Relaxed structures: SnS2 on SnSe2

In the stack, the two sheets are strained by up to about 3% to share a cell.

The stack (S26Se24Sn25), relaxed in r2SCAN+rVV10:
75
Lattice="13.2065 0 0 6.6032 11.4371 0 0 0 23.5658" pbc="T T F"
Se 2.202 0.001 6.997
Se 8.804 0.001 6.997
Se 5.503 1.908 6.997
Se 12.104 1.907 6.997
Se 2.201 3.812 6.998
Se 8.803 3.811 6.997
Se 5.504 5.718 6.998
Se 12.106 5.718 6.999
Se 8.804 7.624 6.997
Se 15.408 7.625 6.999
Se 5.502 9.53 6.997
Se 12.106 9.532 6.998
Sn 0 0.001 8.576
Sn 6.604 0.001 8.579
Sn 3.303 1.905 8.579
Sn 9.905 1.907 8.58
Sn 6.603 3.812 8.58
Sn 13.206 3.812 8.581
Sn 3.302 5.718 8.58
Sn 9.903 5.718 8.579
Sn 6.603 7.624 8.579
Sn 13.206 7.625 8.582
Sn 9.904 9.531 8.579
Sn 16.508 9.532 8.58
Se 4.401 0.007 10.159
Se 7.702 1.906 10.167
Se 14.3 1.909 10.156
Se 4.401 3.815 10.165
Se 11.003 3.811 10.165
Se 7.71 5.718 10.163
Se 14.306 5.719 10.166
Se 4.405 7.62 10.162
Se 11.01 7.628 10.162
Se 7.708 9.531 10.151
Se 14.307 9.53 10.166
Se 17.605 11.431 10.158
S 11.49 0.762 13.639
S 1.841 1.634 13.639
S 5.392 2.513 13.63
S 8.945 3.396 13.628
S 12.505 4.276 13.63
S 16.059 5.156 13.63
S 6.401 6.037 13.632
S 9.956 6.912 13.633
S 13.514 7.793 13.628
S 17.069 8.681 13.635
S 7.417 9.554 13.645
S 10.976 10.426 13.636
S 14.532 11.316 13.63
Sn 0.31 0.17 15.101
Sn 3.865 1.05 15.099
Sn 7.421 1.93 15.097
Sn 10.977 2.809 15.099
Sn 14.532 3.69 15.1
Sn 4.881 4.57 15.097
Sn 8.438 5.449 15.098
Sn 11.993 6.328 15.099
Sn 15.548 7.208 15.099
Sn 5.897 8.088 15.1
Sn 9.454 8.968 15.101
Sn 13.009 9.847 15.098
Sn 16.564 10.726 15.099
S 5.895 0.462 16.562
S 9.453 1.344 16.563
S 13.01 2.222 16.564
S 3.358 3.104 16.563
S 6.913 3.982 16.563
S 10.47 4.861 16.563
S 14.023 5.743 16.564
S 4.372 6.624 16.564
S 7.93 7.5 16.565
S 11.486 8.379 16.564
S 15.04 9.26 16.564
S 18.595 10.141 16.565
S 8.946 11.022 16.564
